Relaxed point defects in Sc7Zr2N6 (P-31m)

Each is one defect in a periodic cell, named by the atoms that it adds and removes. Nearby atoms may have rearranged, and its site needn't be the most stable one. Unless it was free, the lattice is the bulk crystal's, which may come from another functional.

One N vacancy (N23Sc28Zr8, net moment 0.7 μB), relaxed in r2SCAN+rVV10:
59
Lattice="-5.5793 0 7.9 -5.5793 0 -7.9 5.5793 -9.6636 0" pbc="T T T"
Sc -2.79 -4.826 -7.895
N -0.924 -8.063 -6.554
N -3.719 -3.241 -6.55
Sc -1.86 -6.434 -5.409
Sc -4.677 -1.65 -5.353
Sc -0.924 -8.064 -2.499
Sc -3.717 -6.434 -2.499
Sc 1.865 -6.429 -2.488
Sc -6.521 -4.83 -2.491
Sc -0.942 -4.833 -2.491
Sc -3.715 -3.234 -2.488
Sc -6.503 -1.599 -2.499
Sc -0.923 -1.613 -2.507
Sc -9.306 0 -2.489
Sc -3.726 0 -2.528
N -4.656 -8.06 -1.357
N 0.922 -8.059 -1.352
N -4.657 -1.605 -1.352
N -1.851 0 -1.359
N -1.862 -6.428 -1.344
N -4.637 -4.834 -1.345
N 0.942 -4.829 -1.345
N -7.442 -3.235 -1.344
N -1.865 -3.228 -1.347
N -7.429 0 -1.348
Zr 2.795 -8.058 -0.005
Zr -2.774 -8.017 -0.024
Zr -5.569 -6.462 0.005
Zr -0.009 -6.448 0.004
Sc -2.79 -4.838 0.005
Zr -5.589 -3.215 0.004
Zr 0.011 -3.202 0.005
Zr -8.354 -1.647 -0.024
Zr -2.784 -1.606 -0.005
Sc -5.593 0 -0.004
Sc -0.06 0 -0.044
N -0.904 -8.06 1.35
N -3.719 -6.422 1.35
N 1.866 -6.436 1.345
N -6.52 -4.828 1.348
N -0.94 -4.836 1.348
N -3.713 -3.227 1.345
N -6.484 -1.604 1.35
N -0.924 -1.6 1.345
N -3.728 0 1.343
Sc 0.93 -8.061 2.492
Sc -4.677 -8.014 2.547
Sc -1.879 -6.456 2.493
Sc -4.642 -4.832 2.494
Sc 0.937 -4.832 2.494
Sc -7.458 -3.207 2.493
Sc -1.86 -3.23 2.491
Sc -4.649 -1.602 2.492
Sc -7.382 0 2.53
Sc -1.83 0 2.493
Sc -0.923 -8.05 5.393
Sc -3.717 -3.23 5.401
N -4.656 -1.604 6.543
N -1.865 -6.436 6.553
